Relaxed structures: P2/c NiWO4(010) on P2/c MgWO4(010)

1 cell of NiWO4(010) on 2 of MgWO4(010), with [001] along [001]; the film is strained by +2.2% and +0.4% in the plane and −0.3% along its normal. The learned potential PET-MAD placed the film on the substrate, for up to three pairs of terminations. DFT then relaxed up to 6 Å on each side of the interface, with the rest of the substrate held and the rest of the film rigid, and the same atoms of each slab alone.

The interface (16 Mg, 16 Ni, 128 O and 32 W atoms), relaxed in r2SCAN+rVV10:
192
Lattice="0.0375 4.9075 0 -9.316 0 0 0 0 57.6" pbc="T T F"
O -5.849 2.796 6.71
O -1.191 2.796 6.71
O -8.081 4.578 6.706
O -3.423 4.578 6.706
Mg -4.655 1.234 7.255
Mg 0.003 1.234 7.255
W -6.967 3.686 7.768
W -2.309 3.686 7.768
O -5.963 0.274 8.288
O -1.305 0.274 8.288
O -8.004 2.193 8.29
O -3.346 2.193 8.29
O -5.944 2.739 9.472
O -1.286 2.739 9.472
O -7.979 4.63 9.469
O -3.321 4.63 9.469
W -6.977 1.23 9.939
W -2.319 1.23 9.939
Mg -4.63 3.682 10.731
Mg 0.028 3.682 10.731
O -5.79 0.475 11.042
O -1.132 0.475 11.042
O -8.17 1.978 11.04
O -3.512 1.978 11.04
O -5.762 2.936 12.401
O -1.104 2.936 12.401
O -8.155 4.426 12.401
O -3.497 4.426 12.401
Mg -4.649 1.227 12.678
Mg 0.009 1.227 12.678
W -6.959 3.681 13.51
W -2.301 3.681 13.51
O -5.971 0.318 13.937
O -1.313 0.318 13.937
O -7.984 2.136 13.937
O -3.326 2.136 13.937
O -5.952 2.771 15.148
O -1.294 2.771 15.148
O -7.966 4.59 15.148
O -3.308 4.59 15.148
W -6.978 1.227 15.575
W -2.32 1.227 15.575
Mg -4.63 3.681 16.407
Mg 0.028 3.681 16.407
O -5.781 0.482 16.684
O -1.123 0.482 16.684
O -8.174 1.972 16.684
O -3.516 1.972 16.684
O -5.762 2.936 18.052
O -1.104 2.936 18.052
O -8.155 4.426 18.052
O -3.497 4.426 18.052
Mg -4.649 1.227 18.329
Mg 0.009 1.227 18.329
W -6.959 3.681 19.161
W -2.301 3.681 19.161
O -5.971 0.318 19.588
O -1.313 0.318 19.588
O -7.984 2.136 19.588
O -3.326 2.136 19.588
O -5.952 2.771 20.799
O -1.294 2.771 20.799
O -7.966 4.59 20.799
O -3.308 4.59 20.799
W -6.978 1.227 21.226
W -2.32 1.227 21.226
Mg -4.63 3.681 22.058
Mg 0.028 3.681 22.058
O -5.781 0.482 22.336
O -1.123 0.482 22.336
O -8.174 1.972 22.336
O -3.516 1.972 22.336
O -5.77 2.937 23.72
O -1.112 2.937 23.72
O -8.142 4.423 23.719
O -3.485 4.423 23.719
Mg -9.304 1.227 23.996
Mg -4.646 1.227 23.996
W -6.958 3.678 24.836
W -2.3 3.678 24.836
O -5.962 0.309 25.263
O -1.304 0.308 25.263
O -7.983 2.14 25.264
O -3.325 2.14 25.264
O -5.918 2.756 26.469
O -1.26 2.756 26.469
O -7.983 4.595 26.469
O -3.325 4.595 26.469
W -6.966 1.222 26.891
W -2.308 1.222 26.891
Mg -9.278 3.674 27.761
Mg -4.62 3.674 27.761
O -5.871 0.426 28.06
O -1.213 0.426 28.06
O -8.066 2.013 28.059
O -3.409 2.013 28.059
O -5.727 2.875 29.565
O -1.07 2.877 29.565
O -8.175 4.467 29.564
O -3.517 4.466 29.564
Ni -6.97 1.218 29.808
Ni -2.312 1.218 29.807
W -9.279 3.671 30.733
W -4.621 3.671 30.733
O -5.696 0.329 31.13
O -1.039 0.328 31.131
O -8.244 2.106 31.131
O -3.586 2.106 31.13
O -5.648 2.785 32.346
O -0.991 2.785 32.345
O -8.257 4.556 32.346
O -3.599 4.556 32.346
W -9.302 1.217 32.748
W -4.644 1.216 32.748
Ni -6.953 3.67 33.632
Ni -2.296 3.67 33.632
O -5.852 0.484 33.867
O -1.195 0.485 33.866
O -8.092 1.948 33.867
O -3.433 1.948 33.867
O -5.858 3.02 35.19
O -1.2 3.02 35.191
O -8.049 4.317 35.191
O -3.391 4.317 35.191
Ni -6.972 1.218 35.43
Ni -2.314 1.218 35.43
W -9.284 3.67 36.32
W -4.625 3.67 36.32
O -5.622 0.369 36.699
O -0.964 0.369 36.699
O -8.321 2.065 36.7
O -3.663 2.065 36.7
O -5.604 2.823 37.961
O -0.946 2.823 37.961
O -8.303 4.518 37.963
O -3.645 4.518 37.963
W -9.302 1.216 38.341
W -4.644 1.216 38.341
Ni -6.954 3.67 39.232
Ni -2.296 3.67 39.232
O -5.88 0.569 39.468
O -1.222 0.569 39.468
O -8.068 1.863 39.47
O -3.41 1.863 39.47
O -5.858 3.02 40.809
O -1.2 3.02 40.809
O -8.049 4.317 40.809
O -3.391 4.317 40.809
Ni -6.972 1.218 41.048
Ni -2.314 1.218 41.048
W -9.284 3.67 41.938
W -4.625 3.67 41.938
O -5.622 0.369 42.317
O -0.964 0.369 42.317
O -8.321 2.065 42.318
O -3.663 2.065 42.318
O -5.604 2.823 43.58
O -0.946 2.823 43.58
O -8.303 4.518 43.582
O -3.645 4.518 43.582
W -9.302 1.216 43.959
W -4.644 1.216 43.959
Ni -6.954 3.67 44.85
Ni -2.296 3.67 44.85
O -5.88 0.569 45.087
O -1.222 0.569 45.087
O -8.068 1.863 45.089
O -3.41 1.863 45.089
O -5.825 2.94 46.468
O -1.167 2.94 46.468
O -8.081 4.398 46.471
O -3.422 4.399 46.47
Ni -6.973 1.216 46.772
Ni -2.315 1.216 46.771
W -9.284 3.67 47.571
W -4.626 3.67 47.571
O -5.671 0.288 48.04
O -1.013 0.288 48.04
O -8.272 2.147 48.038
O -3.614 2.147 48.038
O -5.662 2.723 49.216
O -1.004 2.724 49.216
O -8.245 4.618 49.222
O -3.588 4.617 49.222
W -9.303 1.215 49.74
W -4.645 1.215 49.74
Ni -6.953 3.669 50.276
Ni -2.295 3.669 50.276
O -5.773 0.333 50.799
O -1.116 0.334 50.798
O -8.179 2.102 50.798
O -3.521 2.102 50.798

The strained slab of P2/c NiWO4(010) alone (16 Ni, 64 O and 16 W atoms), relaxed in r2SCAN+rVV10:
96
Lattice="0.0375 4.9075 0 -9.316 0 0 0 0 34.56" pbc="T T F"
O -5.775 2.783 6.732
O -1.117 2.784 6.732
O -8.139 4.551 6.732
O -3.481 4.551 6.732
Ni -6.976 1.214 7.131
Ni -2.317 1.214 7.132
W -9.286 3.667 7.775
W -4.628 3.667 7.775
O -5.698 0.304 8.251
O -1.04 0.304 8.252
O -8.253 2.123 8.251
O -3.595 2.123 8.251
O -5.638 2.775 9.458
O -0.979 2.775 9.458
O -8.275 4.56 9.458
O -3.617 4.56 9.458
W -9.304 1.214 9.888
W -4.646 1.214 9.888
Ni -6.956 3.668 10.75
Ni -2.298 3.668 10.75
O -5.861 0.481 10.995
O -1.203 0.481 10.996
O -8.089 1.947 10.995
O -3.431 1.947 10.995
O -5.86 3.018 12.331
O -1.202 3.018 12.331
O -8.051 4.315 12.332
O -3.393 4.315 12.332
Ni -6.974 1.216 12.57
Ni -2.316 1.216 12.57
W -9.286 3.668 13.46
W -4.628 3.668 13.46
O -5.624 0.367 13.839
O -0.966 0.367 13.839
O -8.323 2.063 13.84
O -3.665 2.063 13.84
O -5.606 2.821 15.102
O -0.948 2.821 15.102
O -8.306 4.516 15.104
O -3.647 4.516 15.104
W -9.304 1.214 15.481
W -4.646 1.214 15.481
Ni -6.956 3.668 16.372
Ni -2.298 3.668 16.372
O -5.882 0.567 16.609
O -1.224 0.567 16.609
O -8.07 1.861 16.611
O -3.412 1.861 16.611
O -5.86 3.018 17.949
O -1.202 3.018 17.949
O -8.051 4.315 17.95
O -3.393 4.315 17.95
Ni -6.974 1.216 18.188
Ni -2.316 1.216 18.188
W -9.286 3.668 19.079
W -4.628 3.668 19.079
O -5.624 0.367 19.457
O -0.966 0.367 19.457
O -8.323 2.063 19.459
O -3.665 2.063 19.459
O -5.606 2.821 20.72
O -0.948 2.821 20.72
O -8.306 4.516 20.722
O -3.647 4.516 20.722
W -9.304 1.214 21.099
W -4.646 1.214 21.099
Ni -6.956 3.668 21.991
Ni -2.298 3.668 21.991
O -5.882 0.567 22.227
O -1.224 0.567 22.227
O -8.07 1.861 22.229
O -3.412 1.861 22.229
O -5.827 2.938 23.608
O -1.169 2.938 23.609
O -8.083 4.396 23.611
O -3.425 4.397 23.611
Ni -6.975 1.214 23.912
Ni -2.317 1.214 23.912
W -9.286 3.667 24.712
W -4.628 3.668 24.711
O -5.673 0.286 25.18
O -1.015 0.286 25.181
O -8.274 2.145 25.178
O -3.616 2.145 25.178
O -5.664 2.721 26.357
O -1.006 2.722 26.356
O -8.248 4.616 26.362
O -3.59 4.615 26.362
W -9.306 1.213 26.881
W -4.647 1.213 26.881
Ni -6.955 3.667 27.416
Ni -2.297 3.667 27.416
O -5.775 0.331 27.939
O -1.118 0.332 27.939
O -8.181 2.1 27.938
O -3.523 2.1 27.938
